Relaxed point defects in PbBi3Mg5Li3 (R3m)

Each is one defect in a periodic cell, named by the atoms that it adds and removes. Nearby atoms may have rearranged, and its site needn't be the most stable one. Unless it was free, the lattice is the bulk crystal's, which may come from another functional.

One Mg vacancy (Bi18Li18Mg29Pb6), relaxed in r2SCAN:
71
Lattice="0 -11.1134 -3.9225 9.6245 5.5567 -3.9225 24.0612 2.7783 3.9225" pbc="T T T"
Pb 9.613 -5.564 -7.835
Li 7.255 -6.926 -6.872
Mg 9.632 -5.562 -4.985
Mg 2.337 -9.749 -4.862
Mg 4.818 -5.486 -4.87
Mg 14.442 -5.492 -4.87
Mg 7.171 -1.425 -4.879
Mg 12.087 -1.428 -4.87
Mg 16.877 -1.376 -4.821
Mg 21.636 -1.378 -4.819
Bi 7.237 -6.938 -3.918
Bi 12.026 -6.944 -3.916
Bi 9.629 -2.797 -3.911
Pb 14.475 -2.756 -3.925
Bi 19.256 -2.808 -3.937
Pb 24.042 -2.765 -3.924
Bi 28.87 -2.771 -3.922
Bi 7.221 1.376 -3.896
Bi 12.014 1.388 -3.928
Bi 16.809 1.407 -3.947
Li 21.663 -4.154 -2.994
Li 16.848 -4.146 -2.991
Li 26.416 -4.137 -2.967
Li 4.802 -0.042 -2.951
Li 14.457 -0.006 -2.98
Li 24.059 -0.001 -2.998
Li 33.679 -0.04 -2.956
Li 11.992 4.184 -2.953
Li 16.864 4.158 -2.976
Li 9.636 -8.396 -2.926
Mg 4.833 -8.313 -2.862
Mg 14.438 -8.334 -2.874
Li 7.165 -4.13 -2.925
Li 12.103 -4.134 -2.932
Mg 28.871 0.033 -2.882
Mg 9.627 -0.028 -2.845
Mg 4.838 -2.796 -1.051
Mg 14.414 -2.782 -1.063
Mg 24.056 -2.772 -1.081
Mg 16.966 1.312 -1.05
Mg 21.526 1.302 -1.064
Mg 28.87 5.533 -1.064
Mg 16.787 -6.97 -0.961
Mg 21.702 -6.973 -0.964
Mg 19.259 -2.645 -1.037
Mg 26.497 1.361 -0.979
Mg 19.25 5.576 -1.037
Mg 24.046 5.614 -0.963
Mg 33.669 5.604 -0.958
Mg 9.631 -2.832 -0.889
Mg 7.289 1.347 -0.924
Mg 11.979 1.348 -0.948
Bi 12.077 -4.151 -0.032
Bi 26.462 -4.157 -0.006
Bi 16.865 -4.14 -0.031
Bi 21.656 -4.148 -0.016
Bi 4.801 0.015 -0.002
Pb 9.636 -0.048 0.025
Bi 14.464 0.016 -0.016
Pb 19.249 0.009 0.013
Bi 24.038 -0.007 -0.019
Pb 28.857 0.015 -0.001
Bi 16.845 4.141 -0.016
Bi 21.652 4.131 -0.017
Bi 26.447 4.163 0.013
Li 12.034 -1.401 0.938
Li 26.494 -1.357 0.963
Li 16.918 -1.338 0.969
Li 21.577 -1.342 0.979
Li 19.249 2.713 0.958
Mg 24.042 2.759 1.051
